Relaxed structures from a DFT study of Sn on B's site beside Cl on N's site in free-standing monolayer h-BN

They can include metastable forms and reference structures, such as a clean host or a free molecule. Learned potentials proposed many of the starting structures, and made any amorphous part.

A slab (B80ClN80Sn, charge -1), relaxed in r2SCAN+rVV10:
162
Lattice="22.4948 0 0 -11.2474 19.4811 0 0 0 16" pbc="T T F"
Cl 0.487 1.671 6.13
B 1.257 2.178 7.741
B 7.498 -0.002 8.069
B 9.998 -0.001 8.077
B 12.499 -0.002 8.097
N 2.479 1.439 8.104
N 4.992 1.442 8.112
N 7.497 1.443 8.087
N 9.999 1.443 8.094
N 12.5 1.443 8.113
B 3.724 2.157 8.114
B 6.237 2.161 8.109
B 8.744 2.163 8.105
B 11.249 2.164 8.117
B 13.754 2.162 8.146
N 1.24 3.61 8.056
N 3.743 3.607 8.103
N 6.246 3.607 8.133
N 8.748 3.608 8.138
N 11.25 3.608 8.148
B 2.487 4.319 8.132
B 4.989 4.323 8.139
N -2.499 14.427 8.127
N 0 14.427 8.122
N 2.498 14.426 8.148
B -1.25 15.149 8.108
B 1.25 15.149 8.12
B -3.751 15.15 8.127
N -3.747 16.591 8.089
N -1.249 16.592 8.082
N 1.249 16.592 8.098
N 3.746 16.591 8.147
B -5.002 17.315 8.095
B -2.5 17.314 8.075
B 0 17.314 8.083
B 2.501 17.314 8.114
N -7.477 18.754 8.111
N -4.991 18.757 8.064
N -2.496 18.758 8.066
N 0.001 18.758 8.079
N 2.498 18.757 8.108
B -6.247 19.477 8.08
B 3.751 19.478 8.144
N 15.002 1.442 8.159
B 16.26 2.159 8.217
N 13.751 3.607 8.173
N 16.254 3.605 8.229
B 0.007 4.316 8.228
B 7.494 4.327 8.153
B 9.997 4.329 8.161
B 12.501 4.329 8.175
B 15.005 4.326 8.208
N 2.497 5.768 8.212
N 4.997 5.77 8.183
N 7.498 5.772 8.188
N 9.999 5.773 8.198
N 12.5 5.773 8.209
N 15.001 5.771 8.228
B 1.249 6.487 8.23
B 3.745 6.487 8.211
B 6.245 6.491 8.203
B 8.747 6.494 8.212
B 11.249 6.496 8.222
B 13.751 6.494 8.231
B 16.254 6.489 8.248
N 1.25 7.934 8.234
N 3.749 7.934 8.23
N 6.249 7.937 8.235
B -4.994 8.654 8.249
B -2.496 8.652 8.245
B 0.001 8.653 8.235
B 2.499 8.654 8.228
B 4.998 8.656 8.236
N -4.998 10.099 8.24
N -2.498 10.097 8.22
N 0 10.098 8.212
N 2.499 10.099 8.218
N 4.999 10.1 8.243
B -3.748 10.82 8.217
B -1.249 10.819 8.201
B 1.25 10.819 8.201
B 3.749 10.82 8.223
N -6.249 12.267 8.247
N -3.749 12.263 8.191
N -1.25 12.262 8.17
N 1.249 12.262 8.174
N 3.748 12.263 8.207
B -5 12.988 8.203
B -2.5 12.985 8.162
B 0 12.984 8.154
B 2.5 12.984 8.175
B 4.999 12.986 8.233
N -4.998 14.428 8.171
N 4.996 14.426 8.219
B 3.75 15.149 8.169
B -6.251 15.155 8.2
N -6.246 16.592 8.153
B -7.504 17.319 8.204
B 5 17.313 8.196
N 4.992 18.756 8.179
N 17.505 1.44 8.274
N 18.758 3.598 8.324
B -2.48 4.307 8.337
B 17.51 4.319 8.27
N -2.492 5.759 8.289
N 0.002 5.767 8.254
N 17.502 5.766 8.262
B -3.739 6.482 8.269
B -1.245 6.484 8.274
N -3.745 7.93 8.254
N -1.248 7.932 8.256
N 8.749 7.939 8.251
N 11.249 7.939 8.262
N 13.749 7.938 8.258
N 16.249 7.935 8.253
B 7.499 8.66 8.257
B 9.999 8.664 8.278
B 12.499 8.664 8.279
B 14.999 8.66 8.263
N 7.5 10.104 8.285
N 10 10.106 8.323
N 12.498 10.107 8.317
N 14.997 10.104 8.276
B -6.248 10.825 8.255
B 6.249 10.824 8.268
B 8.75 10.832 8.325
B 11.249 10.835 8.35
B 13.747 10.833 8.311
N 6.249 12.266 8.275
N 13.745 12.275 8.336
B -7.5 12.997 8.289
B 7.5 12.993 8.33
N -7.5 14.436 8.278
N 7.496 14.431 8.348
B 6.248 15.151 8.28
N 6.241 16.589 8.276
B -8.736 19.467 8.255
B 6.247 19.474 8.265
B 18.771 2.151 8.36
N -1.229 3.584 8.39
N 8.75 12.273 8.365
N 11.248 12.275 8.408
B 10 13.007 8.429
B 12.495 13.009 8.403
B -8.752 15.173 8.364
N -8.749 16.606 8.35
B 7.493 17.313 8.397
N 7.47 18.752 8.381
N 20.015 1.434 8.515
N 9.999 14.444 8.509
N 12.495 14.448 8.46
B 8.746 15.164 8.457
N 8.735 16.594 8.52
B -1.202 2.14 8.559
B 11.248 15.194 8.571
B -9.988 17.374 8.584
N -9.901 18.786 8.634
B 8.717 19.45 8.649
N 11.249 16.626 8.726
B 9.97 17.35 8.782
N 9.854 18.734 9.042
Sn 0.096 0.516 9.87

A slab (B80ClN80Sn, charge -1), relaxed in HSE06:
162
Lattice="22.4557 0 0 -11.2278 19.4472 0 0 0 16" pbc="T T F"
Cl 0.503 1.684 6.127
B 1.259 2.178 7.738
B 7.485 -0.002 8.102
B 9.98 -0.001 8.098
B 12.476 -0.001 8.097
N 2.474 1.437 8.112
N 4.983 1.44 8.129
N 7.483 1.441 8.103
N 9.981 1.441 8.096
N 12.477 1.441 8.1
N 14.975 1.44 8.135
B 3.717 2.153 8.124
B 6.226 2.158 8.12
B 8.729 2.16 8.106
B 11.229 2.161 8.106
B 13.729 2.159 8.125
N 1.237 3.605 8.065
N 3.736 3.601 8.111
N 6.235 3.601 8.132
N 8.732 3.602 8.126
N 11.23 3.603 8.128
B 2.482 4.313 8.144
B 4.98 4.316 8.141
B 7.48 4.32 8.142
B 9.98 4.322 8.141
N -1.247 16.563 8.145
N 1.246 16.563 8.132
N 3.738 16.562 8.147
B -4.993 17.285 8.149
B -2.496 17.284 8.133
B -0.001 17.284 8.123
B 2.495 17.284 8.122
N -7.463 18.722 8.14
N -4.982 18.724 8.105
N -2.492 18.725 8.106
N 0 18.725 8.099
N 2.493 18.725 8.102
B -6.236 19.444 8.109
B 3.743 19.445 8.125
B 16.231 2.156 8.196
N 13.727 3.602 8.151
N 16.225 3.599 8.216
B 0.006 4.308 8.246
B 12.479 4.322 8.154
B 14.978 4.319 8.195
N 2.492 5.759 8.233
N 4.988 5.761 8.183
N 7.485 5.763 8.17
N 9.981 5.764 8.174
N 12.478 5.764 8.189
N 14.974 5.762 8.225
B 3.738 6.476 8.225
B 6.234 6.481 8.193
B 8.732 6.484 8.19
B 11.229 6.485 8.201
B 13.727 6.484 8.224
N 6.238 7.923 8.225
N 8.734 7.926 8.227
N 11.229 7.927 8.242
B 4.988 8.641 8.243
B 7.485 8.646 8.239
N 1.246 12.241 8.247
N 3.741 12.242 8.237
B -0.001 12.962 8.239
B 2.494 12.962 8.223
B 4.989 12.964 8.24
N -4.989 14.404 8.249
N -2.495 14.402 8.219
N -0.001 14.402 8.198
N 2.492 14.401 8.187
N 4.986 14.401 8.219
B -3.744 15.124 8.208
B -1.249 15.123 8.187
B 1.246 15.123 8.171
B 3.742 15.123 8.182
N -6.235 16.563 8.203
N -3.741 16.563 8.157
B -7.49 17.289 8.238
B 4.989 17.283 8.18
N 4.982 18.723 8.156
B 6.234 19.441 8.241
N 17.473 1.438 8.252
B 18.736 2.147 8.348
N 18.723 3.592 8.323
B 17.478 4.312 8.271
N -2.488 5.75 8.325
N 0.001 5.757 8.29
N 17.471 5.757 8.281
B -3.734 6.471 8.309
B -1.243 6.472 8.322
B 1.246 6.475 8.267
B 16.225 6.479 8.264
N -3.74 7.917 8.317
N -1.246 7.918 8.325
N 1.247 7.92 8.286
N 3.742 7.921 8.251
N 13.724 7.925 8.261
N 16.22 7.921 8.288
B -4.986 8.639 8.309
B -2.492 8.637 8.322
B 0 8.638 8.305
B 2.494 8.639 8.271
B 9.981 8.649 8.256
B 12.477 8.649 8.273
B 14.973 8.646 8.288
N -4.989 10.082 8.316
N -2.494 10.08 8.315
N 0 10.081 8.297
N 2.494 10.081 8.269
N 4.99 10.083 8.253
N 7.486 10.087 8.268
N 9.981 10.089 8.302
N 12.475 10.09 8.317
N 14.97 10.087 8.314
B -6.237 10.807 8.317
B -3.742 10.802 8.309
B -1.247 10.8 8.296
B 1.247 10.8 8.272
B 3.742 10.802 8.254
B 6.238 10.806 8.262
B 8.734 10.813 8.304
B 11.228 10.816 8.339
B 13.722 10.815 8.331
N -6.238 12.246 8.315
N -3.742 12.242 8.288
N -1.248 12.242 8.269
N 6.237 12.244 8.267
N 8.734 12.252 8.344
B -7.488 12.975 8.334
B -4.991 12.966 8.286
B -2.496 12.963 8.26
B 7.485 12.971 8.312
N -7.487 14.411 8.322
N 7.482 14.406 8.327
B -6.24 15.129 8.258
B 6.236 15.125 8.265
N 6.228 16.56 8.254
B -8.721 19.433 8.271
N -1.229 3.576 8.398
B -2.477 4.3 8.351
N 11.227 12.254 8.398
N 13.72 12.254 8.361
B 9.982 12.985 8.411
B 12.472 12.987 8.409
B -8.737 15.147 8.388
B 8.729 15.138 8.436
N -8.735 16.577 8.373
B 7.478 17.283 8.375
N 7.455 18.719 8.36
N 19.978 1.432 8.505
N 9.98 14.419 8.491
N 12.471 14.423 8.466
N 8.717 16.565 8.499
B -1.204 2.135 8.555
B 11.226 15.168 8.563
B -9.972 17.343 8.592
N -9.885 18.753 8.647
B 8.698 19.416 8.635
N 11.225 16.597 8.719
B 9.948 17.319 8.769
N 9.829 18.699 9.036
Sn 0.083 0.509 9.873

A slab (B80ClN80Sn, charge -2, net moment 1 μB), relaxed in r2SCAN+rVV10:
162
Lattice="22.4948 0 0 -11.2474 19.4811 0 0 0 16" pbc="T T F"
Cl 0.467 1.664 6.133
B 1.256 2.178 7.735
B 7.498 -0.002 8.029
B 9.999 -0.001 8.039
N 7.497 1.443 8.048
N 1.239 3.609 8.045
N -3.748 16.592 8.049
N -1.249 16.592 8.043
B -2.5 17.314 8.034
B 0.001 17.314 8.048
N -4.991 18.757 8.025
N -2.496 18.758 8.025
N 0.001 18.758 8.043
B -6.247 19.477 8.047
B 12.499 -0.001 8.069
N 2.479 1.439 8.089
N 4.992 1.442 8.08
N 9.999 1.443 8.057
N 12.5 1.443 8.088
N 15.002 1.442 8.148
B 3.725 2.157 8.09
B 6.238 2.161 8.074
B 8.745 2.164 8.067
B 11.249 2.164 8.087
B 13.754 2.163 8.13
N 3.743 3.607 8.079
N 6.246 3.607 8.1
N 8.748 3.608 8.104
N 11.25 3.608 8.123
B 2.487 4.32 8.113
B 4.99 4.324 8.11
B 7.494 4.327 8.12
B 9.998 4.329 8.133
N -1.25 12.263 8.145
B -2.5 12.985 8.135
B 0 12.984 8.127
N -4.998 14.428 8.14
N -2.499 14.427 8.093
N 0 14.427 8.091
N 2.499 14.427 8.126
B -1.25 15.149 8.072
B 1.25 15.149 8.092
B -3.751 15.15 8.091
N -6.247 16.592 8.119
N 1.25 16.592 8.068
N 3.747 16.591 8.131
B -5.002 17.314 8.056
B 2.501 17.314 8.09
N -7.478 18.755 8.084
N 2.499 18.758 8.085
B 3.751 19.479 8.13
B 16.26 2.159 8.213
N 13.751 3.607 8.161
N 16.254 3.605 8.229
B 0.006 4.317 8.224
B 12.501 4.329 8.159
B 15.005 4.326 8.204
N 0.002 5.767 8.246
N 2.497 5.769 8.19
N 4.997 5.771 8.154
N 7.499 5.773 8.159
N 9.999 5.774 8.177
N 12.5 5.773 8.198
N 15.001 5.771 8.226
B 1.249 6.487 8.214
B 3.745 6.488 8.185
B 6.246 6.492 8.175
B 8.748 6.495 8.189
B 11.249 6.496 8.209
B 13.751 6.494 8.226
B 16.253 6.49 8.248
N -1.248 7.932 8.249
N 1.25 7.934 8.216
N 3.749 7.934 8.205
N 6.249 7.937 8.211
N 8.75 7.939 8.234
B -4.995 8.655 8.247
B -2.496 8.653 8.239
B 0.001 8.653 8.221
B 2.499 8.654 8.207
B 4.998 8.656 8.213
B 7.499 8.661 8.239
N -4.998 10.099 8.232
N -2.498 10.098 8.209
N 0 10.098 8.195
N 2.499 10.099 8.197
N 4.999 10.1 8.224
B -6.248 10.826 8.246
B -3.748 10.821 8.204
B -1.249 10.819 8.183
B 1.25 10.819 8.18
B 3.749 10.821 8.203
N -6.249 12.268 8.231
N -3.749 12.263 8.17
N 1.249 12.263 8.15
N 3.749 12.263 8.189
B -5 12.988 8.18
B 2.5 12.985 8.154
B 4.999 12.986 8.219
N 4.997 14.427 8.207
B 3.75 15.149 8.152
B -6.252 15.155 8.171
B -7.504 17.319 8.177
B 5 17.313 8.186
N 4.993 18.756 8.171
B -8.736 19.467 8.238
N 17.505 1.441 8.274
N 18.758 3.599 8.33
B -2.48 4.308 8.342
B 17.509 4.32 8.273
N -2.491 5.76 8.292
N 17.502 5.766 8.265
B -3.739 6.483 8.271
B -1.245 6.485 8.271
N -3.745 7.931 8.253
N 11.249 7.94 8.253
N 13.749 7.939 8.256
N 16.249 7.935 8.253
B 9.999 8.664 8.268
B 12.499 8.664 8.274
B 14.999 8.661 8.261
N 7.5 10.104 8.272
N 10 10.106 8.317
N 12.498 10.107 8.314
N 14.997 10.104 8.272
B 6.25 10.824 8.254
B 8.75 10.832 8.317
B 11.249 10.834 8.345
B 13.747 10.833 8.305
N 6.249 12.266 8.264
N 13.745 12.275 8.327
B -7.5 12.997 8.273
B 7.5 12.993 8.323
N -7.5 14.437 8.256
N 7.496 14.431 8.343
B -8.752 15.173 8.347
B 6.248 15.151 8.273
N -8.749 16.606 8.332
N 6.241 16.589 8.27
B 6.246 19.475 8.263
B 18.77 2.152 8.364
N -1.229 3.584 8.394
N 8.75 12.273 8.36
N 11.249 12.275 8.403
B 10.001 13.007 8.425
B 12.496 13.009 8.395
N 12.495 14.448 8.449
B 7.493 17.313 8.395
N 7.47 18.752 8.383
N 20.015 1.435 8.521
N 10 14.444 8.506
B 8.747 15.164 8.454
N 8.735 16.594 8.517
B -1.204 2.141 8.565
B 11.249 15.194 8.564
B -9.986 17.374 8.573
N -9.899 18.786 8.625
N 11.25 16.626 8.72
B 8.717 19.45 8.652
B 9.971 17.349 8.779
N 9.854 18.733 9.042
Sn 0.099 0.512 9.867

A slab (B80ClN80Sn, charge +1), relaxed in HSE06:
162
Lattice="22.4557 0 0 -11.2278 19.4472 0 0 0 16" pbc="T T F"
Cl 0.161 1.534 6.599
B 1.414 2.256 7.711
N 2.541 1.44 8.036
B 7.514 -0.001 8.245
N 5.022 1.441 8.195
B 3.797 2.172 8.17
B 6.269 2.167 8.25
N 1.25 3.596 8.162
N 3.76 3.605 8.235
N -7.425 18.715 8.175
N -4.957 18.721 8.203
B -6.184 19.443 8.163
B 9.991 0 8.337
N 7.505 1.442 8.261
N 9.989 1.442 8.347
B 8.749 2.167 8.318
N 6.253 3.606 8.298
B 2.518 4.329 8.287
B 5.014 4.331 8.305
B -3.734 15.116 8.349
N -6.222 16.559 8.325
N -3.73 16.557 8.296
N -1.241 16.558 8.347
B -7.46 17.275 8.343
B -4.97 17.277 8.264
B -2.482 17.28 8.305
N -2.479 18.723 8.288
B -8.634 19.437 8.26
B 11.23 2.167 8.409
N 8.742 3.607 8.355
N 11.23 3.607 8.428
B 7.501 4.331 8.351
B 9.987 4.331 8.407
N 2.501 5.751 8.408
N 5 5.763 8.38
N 7.494 5.768 8.403
N 9.985 5.771 8.445
B 1.252 6.47 8.441
B 3.755 6.482 8.415
B 6.25 6.489 8.417
B 8.74 6.493 8.448
N 0.002 10.067 8.449
B -1.246 10.792 8.442
N -3.739 12.235 8.428
N -1.245 12.231 8.416
N 1.249 12.232 8.446
B -4.986 12.958 8.434
B -2.491 12.954 8.403
B 0.002 12.953 8.42
N -4.983 14.399 8.391
N -2.489 14.395 8.368
N 0.003 14.394 8.406
B -6.227 15.118 8.403
B -1.242 15.116 8.37
B 1.247 15.116 8.449
N 1.247 16.558 8.449
B 0.003 17.281 8.391
N 0.003 18.723 8.387
B 12.47 0 8.456
N 12.471 1.442 8.461
B 13.708 2.167 8.536
N 13.716 3.607 8.531
B 0.008 4.299 8.469
B 12.472 4.331 8.482
N 0.002 5.729 8.493
N 12.474 5.771 8.496
B -1.248 6.469 8.549
B 11.229 6.494 8.486
B 13.718 6.493 8.527
N -3.744 7.915 8.533
N -1.246 7.902 8.508
N 1.249 7.904 8.453
N 3.747 7.916 8.452
N 6.244 7.926 8.47
N 8.738 7.932 8.498
N 11.229 7.934 8.522
N 13.721 7.932 8.533
N 16.215 7.926 8.538
B -2.495 8.633 8.503
B 0.001 8.63 8.468
B 2.499 8.634 8.455
B 4.997 8.643 8.477
B 17.462 8.643 8.521
B 7.492 8.651 8.509
B 9.984 8.655 8.535
B 12.475 8.655 8.542
B 14.967 8.651 8.534
N -4.99 10.08 8.492
N -2.493 10.07 8.464
N 2.497 10.071 8.465
N 4.993 10.08 8.511
N 14.969 10.091 8.531
B -6.238 10.805 8.503
B -3.741 10.796 8.461
B 1.249 10.792 8.451
B 3.744 10.797 8.497
N -6.236 12.245 8.483
N 3.743 12.236 8.521
B -7.482 12.968 8.518
B 2.495 12.955 8.487
N -7.48 14.41 8.49
N 2.494 14.396 8.5
N -8.717 16.576 8.529
B 2.486 17.28 8.528
N 2.483 18.723 8.533
B 14.943 0 8.635
N 14.95 1.442 8.627
B 14.956 4.331 8.583
N -2.498 5.749 8.616
N 14.965 5.769 8.558
N 17.458 5.763 8.616
B 16.208 6.489 8.569
B 18.704 6.482 8.589
N 7.49 10.09 8.561
N 9.984 10.096 8.588
N 12.475 10.096 8.573
B 6.241 10.804 8.56
B 8.737 10.814 8.607
B 11.23 10.818 8.609
B 13.722 10.815 8.561
N 6.238 12.243 8.61
N 13.722 12.259 8.575
B 4.988 12.958 8.587
B 12.476 12.982 8.641
N 4.984 14.398 8.633
B -8.723 15.13 8.568
B 3.736 15.116 8.581
N 3.732 16.559 8.609
B 16.18 2.169 8.719
N 16.203 3.607 8.67
B 17.442 4.331 8.698
B 19.938 4.33 8.746
N 8.737 12.256 8.673
N 11.231 12.262 8.664
B 7.484 12.964 8.68
B 9.984 12.98 8.714
N 12.477 14.431 8.681
B 6.225 15.115 8.736
B -9.942 17.3 8.747
B 4.967 17.277 8.728
N -9.8 18.748 8.722
N -1.238 3.588 8.802
N 18.696 3.605 8.816
N 7.479 14.404 8.757
N 9.986 14.427 8.806
B 8.723 15.121 8.846
B 11.235 15.155 8.807
N 6.215 16.557 8.813
N 4.954 18.723 8.751
N 17.42 1.444 8.87
N 11.241 16.617 8.933
B 6.174 19.445 8.894
B 18.636 2.177 8.956
N 8.71 16.558 8.983
B 7.448 17.268 8.963
B 21.038 2.244 9.133
B 9.95 17.276 9.114
N 7.405 18.718 9.051
N 19.881 1.451 9.198
Sn 0.063 0.545 9.346
B 8.615 19.413 9.251
N 9.826 18.682 9.401

A slab (B80ClN80Sn, net moment 1 μB), relaxed in HSE06:
162
Lattice="22.4557 0 0 -11.2278 19.4472 0 0 0 16" pbc="T T F"
Cl 0.26 1.586 6.311
B 1.385 2.231 7.554
N 2.523 1.443 7.924
B 3.769 2.165 8.038
N 1.253 3.597 7.985
N -7.451 18.723 8.049
B -6.213 19.444 8.041
B 7.499 -0.001 8.092
B 9.986 -0.001 8.135
N 5.009 1.441 8.07
N 7.497 1.442 8.106
N 9.986 1.441 8.144
B 6.253 2.164 8.106
B 8.741 2.164 8.14
N 3.755 3.605 8.079
N 6.248 3.605 8.145
B 2.507 4.322 8.117
B 5.003 4.325 8.148
N -3.737 16.561 8.142
B -4.984 17.282 8.119
B -2.491 17.281 8.134
N -4.972 18.723 8.067
N -2.486 18.724 8.114
B -8.69 19.439 8.136
B 12.473 -0.001 8.186
N 12.475 1.441 8.193
B 11.23 2.164 8.178
B 13.719 2.163 8.243
N 8.74 3.605 8.175
N 11.231 3.605 8.206
B 0.008 4.29 8.249
B 7.494 4.327 8.184
B 9.986 4.328 8.21
B 12.477 4.327 8.245
N 2.5 5.753 8.237
N 4.998 5.763 8.219
N 7.492 5.767 8.233
B 0 12.955 8.249
N -4.988 14.403 8.238
N -2.493 14.398 8.21
N 0 14.396 8.217
B -6.236 15.127 8.247
B -3.74 15.12 8.195
B -1.247 15.118 8.193
B 1.246 15.118 8.223
N -6.232 16.565 8.175
N -1.245 16.559 8.158
N 1.245 16.559 8.199
B -7.48 17.288 8.192
B 0 17.281 8.167
B 2.491 17.281 8.232
N 0.001 18.723 8.155
N 2.488 18.723 8.222
N 14.962 1.44 8.287
N 13.722 3.604 8.26
B 14.968 4.325 8.309
N 0.004 5.732 8.294
N 9.985 5.769 8.253
N 12.477 5.768 8.277
N 14.971 5.765 8.317
B -1.243 6.463 8.347
B 1.249 6.467 8.267
B 3.749 6.478 8.252
B 6.245 6.486 8.251
B 8.739 6.49 8.267
B 11.231 6.491 8.285
B 13.724 6.489 8.308
B 16.218 6.484 8.341
N -3.74 7.913 8.347
N -1.244 7.904 8.334
N 1.248 7.907 8.291
N 3.746 7.917 8.291
N 6.243 7.925 8.299
N 8.738 7.93 8.316
N 11.231 7.932 8.328
N 13.724 7.93 8.333
N 16.219 7.924 8.341
B -4.988 8.64 8.34
B -2.492 8.631 8.333
B 0.001 8.629 8.308
B 2.496 8.633 8.295
B 4.994 8.642 8.307
B 7.49 8.65 8.328
B 14.971 8.65 8.343
B 9.984 8.654 8.347
B 12.477 8.654 8.349
N -4.989 10.081 8.33
N -2.493 10.072 8.312
N 0.001 10.07 8.297
N 2.495 10.073 8.302
N 4.992 10.081 8.329
B -6.237 10.808 8.338
B -3.741 10.798 8.308
B -1.246 10.794 8.292
B 1.248 10.793 8.29
B 3.743 10.797 8.315
N -6.238 12.248 8.325
N -3.741 12.238 8.28
N -1.247 12.234 8.263
N 1.247 12.234 8.271
N 3.741 12.237 8.312
B -4.989 12.963 8.282
B -2.494 12.958 8.251
B 2.494 12.956 8.28
B 4.989 12.96 8.347
N -7.486 14.416 8.326
N 2.492 14.397 8.261
N 4.985 14.399 8.349
B 3.739 15.118 8.297
N 3.735 16.559 8.286
B 3.73 19.444 8.284
B 16.204 2.161 8.367
N 16.214 3.602 8.358
B 17.461 4.319 8.402
N -2.491 5.743 8.384
N 17.466 5.758 8.369
B 18.715 6.472 8.367
N 7.49 10.09 8.368
N 9.984 10.095 8.396
N 12.477 10.095 8.387
N 14.97 10.091 8.356
B 6.24 10.805 8.36
B 8.737 10.816 8.406
B 11.23 10.82 8.419
B 13.723 10.818 8.382
N 6.238 12.244 8.381
N 13.721 12.26 8.4
B -7.486 12.976 8.353
B 7.486 12.969 8.435
B -8.733 15.147 8.395
B 6.231 15.12 8.423
N -8.733 16.587 8.353
N 6.222 16.558 8.449
B 4.979 17.279 8.361
N 4.969 18.722 8.356
N 17.443 1.438 8.472
N -1.231 3.568 8.509
N 18.71 3.594 8.487
B 19.962 4.306 8.462
N 8.737 12.256 8.454
N 11.23 12.261 8.472
B 9.984 12.987 8.503
B 12.475 12.99 8.458
N 7.482 14.407 8.472
N 12.474 14.433 8.499
B 6.206 19.44 8.476
B 18.68 2.157 8.571
N 9.985 14.428 8.583
B 8.727 15.134 8.57
B 11.231 15.17 8.614
B -9.963 17.34 8.566
B 7.463 17.276 8.588
N 7.43 18.717 8.623
N -9.867 18.776 8.556
N 8.714 16.565 8.667
N 19.916 1.434 8.784
B 21.129 2.17 8.775
N 11.234 16.615 8.752
B 9.949 17.303 8.884
B 8.656 19.41 8.884
N 9.826 18.689 9.196
Sn 0.118 0.518 9.689

A slab (B80ClN80Sn, net moment 1 μB), relaxed in HSE06:
162
Lattice="22.4557 0 0 -11.2278 19.4472 0 0 0 16" pbc="T T F"
Cl 0.248 1.583 6.308
B 1.381 2.228 7.543
N 2.52 1.44 7.911
B 3.767 2.162 8.024
N 1.251 3.595 7.973
N -7.454 18.719 8.034
N -4.975 18.72 8.044
B -6.216 19.44 8.021
N 5.006 1.438 8.054
N 7.494 1.438 8.096
B 6.25 2.16 8.095
B 8.738 2.161 8.144
N 3.753 3.602 8.069
N 6.246 3.602 8.141
B 2.504 4.319 8.107
B 5 4.323 8.145
N -3.74 16.557 8.119
B -4.987 17.278 8.096
B -2.494 17.278 8.122
N -2.489 18.72 8.105
B -8.693 19.436 8.126
B -3.732 19.443 8.076
B -1.245 19.443 8.143
N 9.983 1.438 8.157
N 12.471 1.437 8.235
B 11.227 2.16 8.207
N 8.737 3.602 8.186
N 11.228 3.602 8.235
B 0.006 4.288 8.238
B 7.491 4.324 8.192
B 9.982 4.324 8.232
N 2.497 5.75 8.232
N 4.995 5.76 8.225
B -2.497 12.954 8.233
N -4.992 14.399 8.214
N -2.497 14.394 8.193
N -0.003 14.393 8.23
B -6.24 15.123 8.228
B -3.744 15.117 8.172
B -1.249 15.115 8.191
N -6.235 16.561 8.154
N -1.248 16.556 8.159
N 1.242 16.556 8.237
B -7.484 17.284 8.179
B -0.003 17.278 8.188
N -0.002 18.72 8.179
B 1.242 19.442 8.227
N 14.958 1.436 8.339
B 13.715 2.159 8.288
N 13.719 3.601 8.296
B 12.473 4.324 8.277
B 14.965 4.321 8.335
N 0.001 5.73 8.278
N 7.489 5.764 8.251
N 9.982 5.765 8.281
N 12.474 5.765 8.306
N 14.967 5.762 8.334
B -1.246 6.46 8.328
B 1.246 6.464 8.257
B 3.746 6.475 8.257
B 6.242 6.483 8.27
B 8.735 6.486 8.296
B 11.228 6.488 8.316
B 13.72 6.486 8.33
B 16.215 6.48 8.344
N -3.743 7.909 8.326
N -1.248 7.901 8.313
N 1.245 7.904 8.286
N 3.743 7.913 8.306
N 6.24 7.922 8.331
N 16.215 7.92 8.337
B -2.495 8.628 8.311
B -0.002 8.626 8.296
B 2.493 8.63 8.305
B 4.991 8.638 8.338
B 14.968 8.646 8.349
B 17.464 8.637 8.325
N -4.993 10.077 8.311
N -2.497 10.069 8.289
N -0.003 10.067 8.29
N 2.492 10.07 8.322
B -3.744 10.795 8.286
B -1.25 10.79 8.277
B 1.245 10.79 8.3
B 16.215 10.804 8.327
N -6.242 12.245 8.31
N -3.745 12.235 8.256
N -1.25 12.231 8.253
N 1.244 12.231 8.291
B -7.489 12.973 8.348
B -4.993 12.96 8.26
B -0.003 12.952 8.257
B 2.491 12.953 8.321
N -7.49 14.413 8.318
N 2.489 14.393 8.31
B 1.243 15.114 8.257
B 2.487 17.277 8.285
N 2.484 18.719 8.277
B 3.726 19.441 8.341
B 16.201 2.157 8.405
N 16.211 3.598 8.382
B 17.459 4.316 8.41
N -2.494 5.739 8.367
N 17.463 5.754 8.365
B 18.712 6.469 8.353
N 8.735 7.926 8.355
N 11.228 7.928 8.364
N 13.721 7.927 8.352
B 7.487 8.646 8.371
B 9.981 8.651 8.389
B 12.474 8.651 8.378
N 4.989 10.077 8.374
N 7.487 10.086 8.424
N 9.981 10.091 8.445
N 12.474 10.092 8.416
N 14.967 10.088 8.358
B 3.74 10.794 8.354
B 6.237 10.802 8.417
B 13.72 10.815 8.397
N 3.738 12.234 8.364
N 6.235 12.241 8.449
N 13.718 12.257 8.411
B 4.985 12.956 8.412
N 4.981 14.395 8.422
B -8.736 15.144 8.398
B 3.735 15.115 8.361
N -8.736 16.584 8.353
N 3.731 16.555 8.352
B 4.975 17.276 8.429
N 4.965 18.718 8.418
N 17.44 1.435 8.509
N -1.233 3.566 8.501
N 18.708 3.591 8.491
B 19.959 4.303 8.454
B 8.734 10.812 8.464
B 11.227 10.817 8.46
N 8.734 12.253 8.518
N 11.228 12.258 8.513
B 7.482 12.966 8.505
B 12.472 12.987 8.483
N 7.478 14.404 8.545
N 12.472 14.431 8.52
B 6.228 15.117 8.497
N 6.218 16.555 8.52
B 6.203 19.438 8.526
B 18.678 2.155 8.591
B 9.982 12.983 8.557
N 9.983 14.425 8.636
B 8.725 15.13 8.632
B 11.23 15.168 8.648
B -9.964 17.339 8.575
B 7.46 17.273 8.648
N -9.868 18.774 8.555
N 8.712 16.563 8.723
N 7.428 18.715 8.672
N 19.915 1.433 8.801
B 21.129 2.17 8.777
N 11.235 16.614 8.779
B 9.95 17.302 8.921
B 8.656 19.41 8.916
N 9.829 18.691 9.223
Sn 0.125 0.523 9.692
